Relaxed surfaces of PdPS (Pbcn)

Miller indices refer to the conventional cell with roughly a = 13.6 Å, b = 5.7 Å, c = 5.7 Å. A slab's termination, or an adsorbate's site, needn't be the most stable one. Unless it was free, the lattice is the bulk crystal's, which may come from another functional.

A (100) slab (8 P, 8 Pd and 8 S atoms), relaxed in RPBE:
24
Lattice="5.6915 0 0 0 5.7124 0 0 0 25.3731" pbc="T T F"
S 2.052 0.279 5.978
S 3.64 3.135 5.978
Pd 4.271 0.92 6.579
Pd 1.42 3.776 6.579
P 0.749 1.609 7.014
P 4.942 4.465 7.014
P 0.749 1.248 9.24
P 4.942 4.104 9.24
Pd 4.271 1.936 9.675
Pd 1.42 4.792 9.675
S 2.051 2.577 10.276
S 3.64 5.433 10.276
S 4.897 2.577 15.097
S 0.794 5.433 15.097
Pd 1.426 1.936 15.698
Pd 4.266 4.792 15.698
P 3.595 1.248 16.133
P 2.097 4.104 16.133
P 3.595 1.609 18.359
P 2.097 4.465 18.359
Pd 1.426 0.92 18.794
Pd 4.266 3.776 18.794
S 4.897 0.279 19.395
S 0.794 3.135 19.395

A (100) slab with H added as an adsorbate (1 H, 16 P, 16 Pd and 16 S atoms), relaxed in RPBE with the first 24 atoms held:
49
Lattice="5.6915 5.7124 0 -5.6915 5.7124 0 0 0 25.3731" pbc="T T F"
S -2.052 3.135 4.728
S -3.64 5.991 4.728
S 2.052 5.991 4.728
S -2.052 8.847 4.728
Pd 1.42 3.776 5.329
Pd -1.42 6.633 5.329
Pd 4.271 6.633 5.329
Pd 1.42 9.489 5.329
P 0.749 1.609 5.764
P -0.749 4.465 5.764
P 0.749 7.321 5.764
P -0.749 10.177 5.764
P 0.749 1.248 7.99
P -0.749 4.104 7.99
P 0.749 6.96 7.99
P -0.749 9.816 7.99
Pd -1.42 1.936 8.425
Pd -4.271 4.792 8.425
Pd 1.42 4.792 8.425
Pd -1.42 7.648 8.425
S 2.051 2.577 9.026
S -2.051 5.433 9.026
S 3.64 5.433 9.026
S 2.051 8.289 9.026
S -0.952 2.651 14.049
S -5.058 5.516 14.011
S 0.635 5.507 14.003
S -0.941 8.376 13.987
Pd 1.271 2.014 14.63
Pd -1.589 4.864 14.619
Pd 4.106 4.872 14.62
Pd 1.271 7.727 14.627
P -2.235 7.034 15.008
P -3.767 4.185 15.062
P 1.931 4.19 15.064
P 3.437 7.034 15.084
P -2.351 7.519 17.186
P -3.782 4.571 17.286
P 1.914 4.582 17.285
P 3.453 7.42 17.31
Pd -4.45 6.748 17.733
Pd -1.594 9.616 17.719
Pd -1.603 3.869 17.763
Pd 1.296 6.766 17.776
S -0.938 6.105 18.204
S 0.655 3.268 18.377
S 4.738 6.092 18.358
S 0.626 8.983 18.363
H -1.315 6.512 19.451

A (100) slab with H added as an adsorbate (1 H, 16 P, 16 Pd and 16 S atoms), relaxed in RPBE with the first 24 atoms held:
49
Lattice="5.6915 5.7124 0 -5.6915 5.7124 0 0 0 25.3731" pbc="T T F"
S -2.052 3.135 4.728
S -3.64 5.991 4.728
S 2.052 5.991 4.728
S -2.052 8.847 4.728
Pd 1.42 3.776 5.329
Pd -1.42 6.633 5.329
Pd 4.271 6.633 5.329
Pd 1.42 9.489 5.329
P 0.749 1.609 5.764
P -0.749 4.465 5.764
P 0.749 7.321 5.764
P -0.749 10.177 5.764
P 0.749 1.248 7.99
P -0.749 4.104 7.99
P 0.749 6.96 7.99
P -0.749 9.816 7.99
Pd -1.42 1.936 8.425
Pd -4.271 4.792 8.425
Pd 1.42 4.792 8.425
Pd -1.42 7.648 8.425
S 2.051 2.577 9.026
S -2.051 5.433 9.026
S 3.64 5.433 9.026
S 2.051 8.289 9.026
S -0.741 3.13 13.749
S -4.865 5.998 13.734
S 0.832 5.958 13.744
S -0.771 8.834 13.741
Pd 1.463 8.184 14.304
Pd 1.472 2.477 14.42
Pd -1.39 5.336 14.36
Pd 4.306 5.34 14.353
P -3.569 4.633 14.742
P 2.138 4.663 14.818
P -2.043 7.505 14.831
P 3.633 7.514 14.766
P -3.546 5.058 16.946
P -2.053 2.232 16.98
P 2.14 5.093 17.028
P -1.998 7.937 17.06
Pd -1.382 4.408 17.433
Pd 1.48 7.258 17.445
Pd 1.499 1.557 17.485
Pd 4.319 4.406 17.46
S -0.771 0.917 18.065
S 0.826 3.788 18.067
S -0.736 6.607 18.124
S 0.851 9.483 18.052
H -3.676 6.964 18.948

A (100) slab with H added as an adsorbate (1 H, 16 P, 16 Pd and 16 S atoms, net moment 1 μB), relaxed in RPBE with the first 24 atoms held:
49
Lattice="5.6915 5.7124 0 -5.6915 5.7124 0 0 0 25.3731" pbc="T T F"
S -2.052 3.135 4.728
S -3.64 5.991 4.728
S 2.052 5.991 4.728
S -2.052 8.847 4.728
Pd 1.42 3.776 5.329
Pd -1.42 6.633 5.329
Pd 4.271 6.633 5.329
Pd 1.42 9.489 5.329
P 0.749 1.609 5.764
P -0.749 4.465 5.764
P 0.749 7.321 5.764
P -0.749 10.177 5.764
P 0.749 1.248 7.99
P -0.749 4.104 7.99
P 0.749 6.96 7.99
P -0.749 9.816 7.99
Pd -1.42 1.936 8.425
Pd -4.271 4.792 8.425
Pd 1.42 4.792 8.425
Pd -1.42 7.648 8.425
S 2.051 2.577 9.026
S -2.051 5.433 9.026
S 3.64 5.433 9.026
S 2.051 8.289 9.026
S -0.601 3.144 13.709
S -4.72 5.997 13.694
S 0.967 5.986 13.716
S -0.63 8.844 13.723
Pd -1.252 5.349 14.334
Pd 4.445 5.351 14.312
Pd 1.599 8.203 14.294
Pd 1.607 2.488 14.373
P -3.427 4.653 14.727
P 3.773 7.523 14.73
P 2.279 4.667 14.765
P -1.919 7.512 14.805
P -1.913 2.216 16.948
P -3.406 5.051 16.949
P 2.284 5.073 16.981
P -1.873 7.917 17.023
Pd -1.237 4.384 17.403
Pd 1.617 7.241 17.406
Pd -1.236 10.097 17.432
Pd -4.046 7.232 17.507
S -0.628 0.894 18.039
S 0.973 3.766 18.037
S 0.987 9.454 18.028
S -0.588 6.585 18.066
H -3.586 6.913 19.037

A (100) slab with H added as an adsorbate (1 H, 16 P, 16 Pd and 16 S atoms), relaxed in RPBE with the first 24 atoms held:
49
Lattice="5.6915 5.7124 0 -5.6915 5.7124 0 0 0 25.3731" pbc="T T F"
S -2.052 3.135 4.728
S -3.64 5.991 4.728
S 2.052 5.991 4.728
S -2.052 8.847 4.728
Pd 1.42 3.776 5.329
Pd -1.42 6.633 5.329
Pd 4.271 6.633 5.329
Pd 1.42 9.489 5.329
P 0.749 1.609 5.764
P -0.749 4.465 5.764
P 0.749 7.321 5.764
P -0.749 10.177 5.764
P 0.749 1.248 7.99
P -0.749 4.104 7.99
P 0.749 6.96 7.99
P -0.749 9.816 7.99
Pd -1.42 1.936 8.425
Pd -4.271 4.792 8.425
Pd 1.42 4.792 8.425
Pd -1.42 7.648 8.425
S 2.051 2.577 9.026
S -2.051 5.433 9.026
S 3.64 5.433 9.026
S 2.051 8.289 9.026
S -0.28 1.777 13.815
S -4.402 4.631 13.819
S 1.293 4.612 13.83
S -0.305 7.463 13.86
Pd 1.929 6.823 14.404
Pd -0.926 9.688 14.436
Pd -0.924 3.979 14.457
Pd -3.765 6.83 14.467
P -3.102 3.275 14.839
P 4.102 6.153 14.841
P 2.599 3.295 14.885
P -1.602 6.139 14.923
P -3.119 3.682 17.047
P 2.597 3.707 17.096
P 4.091 6.57 17.058
P -1.53 6.565 17.257
Pd -0.941 3.029 17.503
Pd -3.769 5.882 17.53
Pd 1.945 5.87 17.519
Pd -0.918 8.746 17.574
S 1.26 2.408 18.112
S -0.318 10.968 18.135
S -0.225 5.192 18.219
S 1.309 8.1 18.16
H -2.465 6.24 18.578

A (100) slab (16 P, 16 Pd and 16 S atoms), relaxed in RPBE with the first 24 atoms held:
48
Lattice="5.6915 5.7124 0 -5.6915 5.7124 0 0 0 25.3731" pbc="T T F"
S -2.052 3.135 4.728
S -3.64 5.991 4.728
S 2.052 5.991 4.728
S -2.052 8.847 4.728
Pd 1.42 3.776 5.329
Pd -1.42 6.633 5.329
Pd 4.271 6.633 5.329
Pd 1.42 9.489 5.329
P 0.749 1.609 5.764
P -0.749 4.465 5.764
P 0.749 7.321 5.764
P -0.749 10.177 5.764
P 0.749 1.248 7.99
P -0.749 4.104 7.99
P 0.749 6.96 7.99
P -0.749 9.816 7.99
Pd -1.42 1.936 8.425
Pd -4.271 4.792 8.425
Pd 1.42 4.792 8.425
Pd -1.42 7.648 8.425
S 2.051 2.577 9.026
S -2.051 5.433 9.026
S 3.64 5.433 9.026
S 2.051 8.289 9.026
S -1.214 2.052 13.955
S 0.371 4.908 13.955
S -1.214 7.765 13.955
S 0.371 10.621 13.955
Pd 1.004 1.408 14.563
Pd -1.848 4.265 14.561
Pd 3.843 4.265 14.563
Pd 1.004 7.12 14.563
P 1.676 3.575 15.001
P -2.518 6.432 15
P 3.173 6.432 15
P 1.676 9.288 15
P 1.676 3.938 17.229
P -2.519 6.793 17.228
P 3.172 6.794 17.229
P 1.675 9.65 17.229
Pd -1.849 3.248 17.666
Pd -4.688 6.105 17.665
Pd 1.003 6.105 17.665
Pd -1.849 8.961 17.665
S 0.37 2.605 18.275
S -1.215 5.461 18.275
S 4.476 5.461 18.275
S 0.37 8.317 18.274

A (100) slab with S added as an adsorbate (16 P, 16 Pd and 17 S atoms), relaxed in RPBE with the first 24 atoms held:
49
Lattice="5.6915 5.7124 0 -5.6915 5.7124 0 0 0 25.3731" pbc="T T F"
S -2.052 3.135 4.728
S -3.64 5.991 4.728
S 2.052 5.991 4.728
S -2.052 8.847 4.728
Pd 1.42 3.776 5.329
Pd -1.42 6.633 5.329
Pd 4.271 6.633 5.329
Pd 1.42 9.489 5.329
P 0.749 1.609 5.764
P -0.749 4.465 5.764
P 0.749 7.321 5.764
P -0.749 10.177 5.764
P 0.749 1.248 7.99
P -0.749 4.104 7.99
P 0.749 6.96 7.99
P -0.749 9.816 7.99
Pd -1.42 1.936 8.425
Pd -4.271 4.792 8.425
Pd 1.42 4.792 8.425
Pd -1.42 7.648 8.425
S 2.051 2.577 9.026
S -2.051 5.433 9.026
S 3.64 5.433 9.026
S 2.051 8.289 9.026
S -4.732 5.654 13.748
S -0.623 2.791 13.762
S 0.966 5.65 13.774
S -0.62 8.504 13.767
Pd 1.597 2.149 14.371
Pd -1.253 5.002 14.371
Pd 4.435 5.006 14.369
Pd 1.595 7.861 14.386
P -3.428 4.317 14.786
P 2.271 4.315 14.817
P -1.926 7.174 14.811
P 3.769 7.173 14.819
P -3.376 4.722 16.988
P 2.264 4.67 17.043
P -1.921 7.533 17.041
P 3.775 7.532 17.048
Pd -1.243 3.992 17.474
Pd 1.6 6.839 17.497
Pd -4.088 6.851 17.475
Pd -1.259 9.698 17.514
S 0.966 3.343 18.094
S -0.622 6.196 18.088
S 5.075 6.209 18.107
S 0.941 9.027 18.13
S 1.312 9.376 20.038

A (100) slab with S added as an adsorbate (16 P, 16 Pd and 17 S atoms), relaxed in RPBE with the first 24 atoms held:
49
Lattice="5.6915 5.7124 0 -5.6915 5.7124 0 0 0 25.3731" pbc="T T F"
S -2.052 3.135 4.728
S -3.64 5.991 4.728
S 2.052 5.991 4.728
S -2.052 8.847 4.728
Pd 1.42 3.776 5.329
Pd -1.42 6.633 5.329
Pd 4.271 6.633 5.329
Pd 1.42 9.489 5.329
P 0.749 1.609 5.764
P -0.749 4.465 5.764
P 0.749 7.321 5.764
P -0.749 10.177 5.764
P 0.749 1.248 7.99
P -0.749 4.104 7.99
P 0.749 6.96 7.99
P -0.749 9.816 7.99
Pd -1.42 1.936 8.425
Pd -4.271 4.792 8.425
Pd 1.42 4.792 8.425
Pd -1.42 7.648 8.425
S 2.051 2.577 9.026
S -2.051 5.433 9.026
S 3.64 5.433 9.026
S 2.051 8.289 9.026
S -4.93 5.243 13.691
S -0.868 2.416 13.76
S 0.741 5.305 13.799
S -0.829 8.124 13.817
Pd 1.377 1.757 14.299
Pd 4.211 4.63 14.33
Pd -1.488 4.611 14.401
Pd 1.365 7.533 14.513
P 2.058 3.925 14.739
P -2.163 6.761 14.789
P 3.547 6.801 14.826
P -3.682 4.042 14.94
P 2.111 4.187 16.955
P -2.113 7.007 17.044
P 3.571 7.042 17.075
Pd 1.416 6.332 17.474
Pd -1.455 9.17 17.525
Pd -1.439 3.453 17.629
Pd -4.263 6.253 17.569
S 0.802 2.829 17.934
S -0.782 5.693 18.064
S 4.829 5.682 18.119
P -3.54 4.117 18.237
S 0.637 8.351 18.425
S -3.69 5.258 19.9
